Relaxed structures: FrMnSb

One point defect at a time was put into FrMnSb: Mn vacancy; Sb vacancy; Fr interstitial. The perfect cell has 24 atoms. Its lattice was held, and the atoms relaxed.

FrMnSb (P4/nmm), spin-polarized, relaxed in r2SCAN:
{"group": "P4/nmm", "origin": 2, "cell": {"a": 4.777, "c": 9.455}, "sites": [["Fr", "2c", 0.25, 0.25, 0.3482], ["Mn", "2a", 0.25, 0.75, 0], ["Sb", "2c", 0.25, 0.25, 0.8415]]}

A neutral Mn vacancy in FrMnSb (P4/nmm), 24-atom cell, spin-polarized, relaxed in r2SCAN:
{"group": "I-4m2", "cell": {"a": 9.553, "c": 18.91}, "sites": [["Fr", "8i", 0, 0.2408, 0.3305], ["Fr", "8i", 0, 0.2557, 0.8265], ["Mn", "2a", 0, 0, 0], ["Mn", "4f", 0, 0.5, 0.0061], ["Mn", "8g", 0.2471, 0.2471, 0], ["Sb", "8i", 0, 0.2456, 0.0813], ["Sb", "8i", 0, 0.2524, 0.5703]]}

A neutral Mn vacancy in FrMnSb (P4/nmm), 24-atom cell, spin-polarized, relaxed in PBEsol:
{"group": "I-4m2", "cell": {"a": 9.137, "c": 19.003}, "sites": [["Fr", "8i", 0, 0.2386, 0.832], ["Fr", "8i", 0, 0.263, 0.33], ["Mn", "2b", 0, 0, 0.5], ["Mn", "4f", 0, 0.5, 0.5078], ["Mn", "8g", 0.2411, 0.2411, 0.5], ["Sb", "8i", 0, 0.2439, 0.5806], ["Sb", "8i", 0, 0.2462, 0.062]]}

A neutral Sb vacancy in FrMnSb (P4/nmm), 24-atom cell, spin-polarized, relaxed in r2SCAN:
23
Lattice="0 9.5532 0 -9.5532 0 0 4.7766 4.7766 9.455" pbc="T T T"
Mn -7.165 2.372 0.001
Mn -7.165 7.181 0.001
Mn -9.542 9.553 0.002
Mn -4.788 9.553 0.002
Sb -4.766 2.395 1.476
Sb -0.011 2.395 1.476
Sb -4.766 7.158 1.476
Sb -0.011 7.158 1.476
Fr -7.165 9.553 3.224
Fr -7.165 4.777 3.272
Fr -2.388 4.777 3.337
Fr -2.388 9.553 3.284
Fr -4.821 7.208 6.227
Fr 0.044 7.208 6.227
Fr -4.821 11.899 6.227
Fr 0.044 11.899 6.227
Sb -2.388 4.777 7.918
Sb 2.388 4.777 7.999
Sb -2.388 9.553 8.014
Mn 2.388 7.327 9.387
Mn 0.203 9.553 9.409
Mn 4.574 9.553 9.409
Mn 2.388 11.779 9.387

A neutral Sb vacancy in FrMnSb (P4/nmm), 24-atom cell, spin-polarized, relaxed in PBEsol:
{"group": "I4mm", "cell": {"a": 9.137, "c": 19.003}, "sites": [["Fr", "2a", 0, 0, 0.1688], ["Fr", "2a", 0, 0, 0.676], ["Fr", "4b", 0, 0.5, 0.1716], ["Fr", "8c", 0.2414, 0.2414, 0.3324], ["Mn", "8d", 0, 0.221, 0.4956], ["Mn", "8d", 0, 0.241, 0], ["Sb", "2a", 0, 0, 0.9166], ["Sb", "4b", 0, 0.5, 0.4304], ["Sb", "8c", 0.2486, 0.2486, 0.5749]]}

A neutral Fr interstitial in FrMnSb (P4/nmm), 24-atom cell, spin-polarized, relaxed in r2SCAN:
{"group": "I-4m2", "cell": {"a": 9.553, "c": 18.91}, "sites": [["Fr", "2c", 0, 0.5, 0.25], ["Fr", "8i", 0, 0.1959, 0.1532], ["Fr", "8i", 0, 0.258, 0.6766], ["Mn", "2a", 0, 0, 0], ["Mn", "2b", 0, 0, 0.5], ["Mn", "4f", 0, 0.5, 0.0142], ["Mn", "8g", 0.2398, 0.2398, 0.5], ["Sb", "8i", 0, 0.2435, 0.4128], ["Sb", "8i", 0, 0.2681, 0.9317]]}

A neutral Fr interstitial in FrMnSb (P4/nmm), 24-atom cell, spin-polarized, relaxed in PBEsol:
{"group": "I-4m2", "cell": {"a": 9.137, "c": 19.003}, "sites": [["Fr", "2c", 0, 0.5, 0.25], ["Fr", "8i", 0, 0.197, 0.1499], ["Fr", "8i", 0, 0.2582, 0.6772], ["Mn", "2a", 0, 0, 0], ["Mn", "2b", 0, 0, 0.5], ["Mn", "4f", 0, 0.5, 0.0178], ["Mn", "8g", 0.2366, 0.2366, 0.5], ["Sb", "8i", 0, 0.2423, 0.4137], ["Sb", "8i", 0, 0.2721, 0.9356]]}
